Relaxed structures from a DFT study of HCl adsorbed on bare β-Mo2N(001)

They can include metastable forms and reference structures, such as a clean host or a free molecule. Learned potentials proposed many of the starting structures, and made any amorphous part.

A slab (ClHMo64N32), relaxed in RPBE with the first 48 atoms held:
98
Lattice="12.137 0 0 0 12.137 0 0 0 23.2346" pbc="T T F"
Mo 3.035 0 5.051
Mo 9.103 0 5.051
Mo 0 3.035 5.051
Mo 6.068 3.035 5.051
Mo 3.035 6.068 5.051
Mo 9.103 6.068 5.051
Mo 0 9.103 5.051
Mo 6.068 9.103 5.051
N 4.551 1.517 5.163
N 10.62 1.517 5.163
N 1.517 4.551 5.163
N 7.586 4.551 5.163
N 4.551 7.586 5.163
N 10.62 7.586 5.163
N 1.517 10.62 5.163
N 7.586 10.62 5.163
Mo 0 0 5.274
Mo 6.068 0 5.274
Mo 3.035 3.035 5.274
Mo 9.103 3.035 5.274
Mo 0 6.068 5.274
Mo 6.068 6.068 5.274
Mo 3.035 9.103 5.274
Mo 9.103 9.103 5.274
Mo 1.517 1.517 7.046
Mo 7.586 1.517 7.046
Mo 4.551 4.551 7.046
Mo 10.62 4.551 7.046
Mo 1.517 7.586 7.046
Mo 7.586 7.586 7.046
Mo 4.551 10.62 7.046
Mo 10.62 10.62 7.046
N 3.035 0 7.157
N 9.103 0 7.157
N 0 3.035 7.157
N 6.068 3.035 7.157
N 3.035 6.068 7.157
N 9.103 6.068 7.157
N 0 9.103 7.157
N 6.068 9.103 7.157
Mo 4.551 1.517 7.269
Mo 10.62 1.517 7.269
Mo 1.517 4.551 7.269
Mo 7.586 4.551 7.269
Mo 4.551 7.586 7.269
Mo 10.62 7.586 7.269
Mo 1.517 10.62 7.269
Mo 7.586 10.62 7.269
N 1.517 1.517 9.18
N 7.587 1.519 9.182
N 10.618 4.55 9.182
N 4.552 4.551 9.18
N 1.517 7.585 9.18
N 7.586 7.585 9.179
N 4.552 10.62 9.18
N 10.62 10.62 9.18
Mo 0 0 9.296
Mo 6.069 0.001 9.297
Mo 3.034 3.034 9.297
Mo 9.103 3.034 9.307
Mo -0.001 6.068 9.297
Mo 6.069 6.069 9.296
Mo 3.034 9.103 9.297
Mo 9.103 9.103 9.297
Mo 3.035 0 9.404
Mo 9.102 -0.001 9.405
Mo 0.001 3.035 9.405
Mo 6.068 3.033 9.405
Mo 3.034 6.068 9.404
Mo 9.104 6.069 9.405
Mo 0 9.102 9.404
Mo 6.069 9.103 9.404
Mo 4.551 1.517 11.095
Mo 10.623 1.515 11.096
Mo 1.518 4.551 11.095
Mo 7.583 4.554 11.095
Mo 4.551 7.586 11.094
Mo 10.62 7.587 11.095
Mo 1.518 10.619 11.094
Mo 7.586 10.619 11.095
Mo 1.517 1.517 11.181
Mo 7.581 1.512 11.183
Mo 4.551 4.552 11.181
Mo 10.625 4.556 11.183
Mo 1.518 7.587 11.181
Mo 7.585 7.585 11.181
Mo 4.55 10.619 11.181
Mo 10.62 10.62 11.181
N 0.001 -0.001 11.494
N 3.034 3.034 11.495
N 9.103 3.034 11.518
N 0.003 6.071 11.495
N 6.067 6.07 11.494
N 3.034 9.103 11.496
N 9.103 9.103 11.495
N 6.066 12.134 11.495
H 9.098 3.051 13.855
Cl 9.084 3.06 15.155

A slab (ClHMo64N32), relaxed in rev-vdW-DF2 with the first 48 atoms held:
98
Lattice="12.0456 0 0 0 12.0456 0 0 0 23.0598" pbc="T T F"
Mo 3.012 0 5.013
Mo 9.034 0 5.013
Mo 0 3.012 5.013
Mo 6.023 3.012 5.013
Mo 3.012 6.023 5.013
Mo 9.034 6.023 5.013
Mo 0 9.034 5.013
Mo 6.023 9.034 5.013
N 4.517 1.506 5.124
N 10.54 1.506 5.124
N 1.506 4.517 5.124
N 7.529 4.517 5.124
N 4.517 7.529 5.124
N 10.54 7.529 5.124
N 1.506 10.54 5.124
N 7.529 10.54 5.124
Mo 0 0 5.235
Mo 6.023 0 5.235
Mo 3.012 3.012 5.235
Mo 9.034 3.012 5.235
Mo 0 6.023 5.235
Mo 6.023 6.023 5.235
Mo 3.012 9.034 5.235
Mo 9.034 9.034 5.235
Mo 1.506 1.506 6.993
Mo 7.529 1.506 6.993
Mo 4.517 4.517 6.993
Mo 10.54 4.517 6.993
Mo 1.506 7.529 6.993
Mo 7.529 7.529 6.993
Mo 4.517 10.54 6.993
Mo 10.54 10.54 6.993
N 3.012 0 7.103
N 9.034 0 7.103
N 0 3.012 7.103
N 6.023 3.012 7.103
N 3.012 6.023 7.103
N 9.034 6.023 7.103
N 0 9.034 7.103
N 6.023 9.034 7.103
Mo 4.517 1.506 7.215
Mo 10.54 1.506 7.215
Mo 1.506 4.517 7.215
Mo 7.529 4.517 7.215
Mo 4.517 7.529 7.215
Mo 10.54 7.529 7.215
Mo 1.506 10.54 7.215
Mo 7.529 10.54 7.215
Mo 0.023 0.05 9.094
N 7.538 1.504 9.095
Mo 2.985 2.999 9.121
N 10.62 4.436 9.142
N 4.501 4.489 9.096
N 1.499 7.524 9.098
N 7.542 7.519 9.11
N 4.496 10.558 9.086
N 10.57 10.563 9.089
Mo 0.161 2.866 9.163
Mo 9.06 3.015 9.231
Mo -0.001 6.01 9.222
Mo 6.01 6.007 9.208
Mo 3.028 9.015 9.181
Mo 9.058 9.053 9.222
Mo 6.033 12.022 9.185
Mo 9.03 0.002 9.307
Mo 2.948 0.055 9.28
Mo 6.037 3.006 9.307
Mo 3.017 6.029 9.277
Mo 9.047 6.016 9.315
Mo 6.033 9.041 9.309
Mo 12.029 9.038 9.312
Mo 1.52 1.505 11.03
Mo 4.506 1.484 10.96
Mo 7.543 4.527 11.022
Mo 4.514 7.534 11.011
Mo 10.525 7.502 11.03
Mo 1.535 10.547 10.951
Mo 7.495 10.532 10.987
Mo 10.525 1.445 11.096
Mo 7.524 1.526 11.086
Mo 1.5 4.495 11.088
Mo 4.508 4.586 11.094
Mo 10.428 4.606 11.148
Mo 1.535 7.476 11.096
Mo 7.526 7.531 11.096
Mo 4.509 10.551 11.068
Mo 10.437 10.584 11.127
N 3.07 2.975 11.239
N 12.006 3.01 11.201
N 0.072 11.987 11.169
N 3.028 9.039 11.348
N 8.974 3.019 11.397
H 2.942 5.937 11.449
N 6.042 6.046 11.38
N 12.027 6.066 11.391
N 9.005 9.02 11.382
N 6.027 12.039 11.362
Cl 9.879 -0.001 13.133

A slab (ClHMo64N32), relaxed in vdW-DF2 with the first 48 atoms held:
98
Lattice="12.3616 0 0 0 12.3616 0 0 0 23.6647" pbc="T T F"
Mo 3.091 0 5.145
Mo 9.271 0 5.145
Mo 0 3.091 5.145
Mo 6.181 3.091 5.145
Mo 3.091 6.181 5.145
Mo 9.271 6.181 5.145
Mo 0 9.271 5.145
Mo 6.181 9.271 5.145
N 4.635 1.545 5.259
N 10.817 1.545 5.259
N 1.545 4.635 5.259
N 7.726 4.635 5.259
N 4.635 7.726 5.259
N 10.817 7.726 5.259
N 1.545 10.817 5.259
N 7.726 10.817 5.259
Mo 0 0 5.372
Mo 6.181 0 5.372
Mo 3.091 3.091 5.372
Mo 9.271 3.091 5.372
Mo 0 6.181 5.372
Mo 6.181 6.181 5.372
Mo 3.091 9.271 5.372
Mo 9.271 9.271 5.372
Mo 1.545 1.545 7.177
Mo 7.726 1.545 7.177
Mo 4.635 4.635 7.177
Mo 10.817 4.635 7.177
Mo 1.545 7.726 7.177
Mo 7.726 7.726 7.177
Mo 4.635 10.817 7.177
Mo 10.817 10.817 7.177
N 3.091 0 7.29
N 9.271 0 7.29
N 0 3.091 7.29
N 6.181 3.091 7.29
N 3.091 6.181 7.29
N 9.271 6.181 7.29
N 0 9.271 7.29
N 6.181 9.271 7.29
Mo 4.635 1.545 7.404
Mo 10.817 1.545 7.404
Mo 1.545 4.635 7.404
Mo 7.726 4.635 7.404
Mo 4.635 7.726 7.404
Mo 10.817 7.726 7.404
Mo 1.545 10.817 7.404
Mo 7.726 10.817 7.404
Mo 0.033 0.065 9.311
N 7.742 1.538 9.344
Mo 3.048 3.058 9.329
N 1.539 7.718 9.344
N 4.63 10.819 9.331
N 10.855 10.835 9.343
Mo 0.174 2.891 9.399
N 4.616 4.592 9.363
N 10.892 4.558 9.398
N 7.735 7.713 9.372
Mo 3.119 9.25 9.428
Mo 6.206 12.323 9.431
Mo 3.018 0.074 9.546
Mo 9.31 3.097 9.482
Mo 6.158 6.144 9.476
Mo 12.344 6.162 9.471
Mo 9.303 9.293 9.483
Mo 9.278 0.007 9.595
Mo 6.207 3.098 9.592
Mo 3.07 6.18 9.572
Mo 9.276 6.177 9.607
Mo 12.321 9.25 9.599
Mo 6.183 9.267 9.593
Mo 4.627 1.508 11.244
Mo 1.576 10.828 11.235
Mo 1.577 1.512 11.302
Mo 7.742 4.644 11.337
Mo 10.786 7.692 11.345
Mo 4.634 7.763 11.291
Mo 7.676 10.805 11.291
Mo 10.813 1.463 11.384
Mo 7.724 1.577 11.386
N 0.028 3.144 11.439
Mo 1.632 4.65 11.439
Mo 4.585 4.777 11.427
Mo 1.522 7.711 11.387
Mo 7.703 7.732 11.409
Mo 4.6 10.844 11.363
Mo 10.678 10.839 11.441
N 0.073 12.289 11.427
N 3.166 3.007 11.459
Mo 10.709 4.748 11.46
N 9.216 3.098 11.696
N 6.198 6.22 11.707
N 12.346 6.241 11.689
N 9.218 9.24 11.705
N 3.098 9.259 11.655
N 6.195 12.346 11.659
H 3.061 5.348 12.548
Cl 10.229 12.292 13.556

A slab (ClHMo64N32), relaxed in RPBE with the first 48 atoms held:
98
Lattice="12.137 0 0 0 12.137 0 0 0 23.2346" pbc="T T F"
Mo 3.035 0 5.051
Mo 9.103 0 5.051
Mo 0 3.035 5.051
Mo 6.068 3.035 5.051
Mo 3.035 6.068 5.051
Mo 9.103 6.068 5.051
Mo 0 9.103 5.051
Mo 6.068 9.103 5.051
N 4.551 1.517 5.163
N 10.62 1.517 5.163
N 1.517 4.551 5.163
N 7.586 4.551 5.163
N 4.551 7.586 5.163
N 10.62 7.586 5.163
N 1.517 10.62 5.163
N 7.586 10.62 5.163
Mo 0 0 5.274
Mo 6.068 0 5.274
Mo 3.035 3.035 5.274
Mo 9.103 3.035 5.274
Mo 0 6.068 5.274
Mo 6.068 6.068 5.274
Mo 3.035 9.103 5.274
Mo 9.103 9.103 5.274
Mo 1.517 1.517 7.046
Mo 7.586 1.517 7.046
Mo 4.551 4.551 7.046
Mo 10.62 4.551 7.046
Mo 1.517 7.586 7.046
Mo 7.586 7.586 7.046
Mo 4.551 10.62 7.046
Mo 10.62 10.62 7.046
N 3.035 0 7.157
N 9.103 0 7.157
N 0 3.035 7.157
N 6.068 3.035 7.157
N 3.035 6.068 7.157
N 9.103 6.068 7.157
N 0 9.103 7.157
N 6.068 9.103 7.157
Mo 4.551 1.517 7.269
Mo 10.62 1.517 7.269
Mo 1.517 4.551 7.269
Mo 7.586 4.551 7.269
Mo 4.551 7.586 7.269
Mo 10.62 7.586 7.269
Mo 1.517 10.62 7.269
Mo 7.586 10.62 7.269
Mo 0.021 0.047 9.172
N 7.597 1.515 9.167
Mo 0.154 2.885 9.239
Mo 3.014 3.025 9.205
N 4.539 4.525 9.169
N 10.697 4.474 9.217
N 1.511 7.58 9.173
N 7.598 7.574 9.185
N 4.535 10.633 9.156
N 10.646 10.638 9.162
Mo 2.974 0.052 9.349
Mo 9.13 3.037 9.316
Mo 3.042 6.079 9.346
Mo 6.054 6.052 9.295
Mo 12.133 6.059 9.31
Mo 3.054 9.081 9.268
Mo 9.128 9.123 9.311
Mo 6.082 12.109 9.269
Mo 9.098 0.002 9.384
Mo 6.084 3.03 9.378
Mo 9.114 6.063 9.388
Mo 6.08 9.109 9.381
Mo 12.118 9.108 9.388
Mo 4.541 1.495 11.038
Mo 1.552 10.626 11.029
Mo 1.53 1.518 11.102
Mo 7.601 4.56 11.105
Mo 4.543 7.593 11.096
Mo 10.603 7.55 11.114
Mo 4.543 10.634 11.143
Mo 7.548 10.613 11.069
Mo 10.612 1.446 11.178
Mo 7.575 1.544 11.162
Mo 1.513 4.527 11.167
Mo 4.54 4.63 11.172
Mo 10.505 4.635 11.223
Mo 1.551 7.521 11.175
Mo 7.584 7.594 11.175
Mo 10.512 10.664 11.212
N 3.099 2.992 11.34
N 12.113 3.03 11.3
N 0.083 12.074 11.254
N 9.036 3.039 11.5
H 2.968 5.986 11.52
N 6.091 6.095 11.485
N 12.115 6.116 11.498
N 3.054 9.108 11.455
N 9.071 9.09 11.488
N 6.073 12.13 11.466
Cl 10.038 12.116 13.298
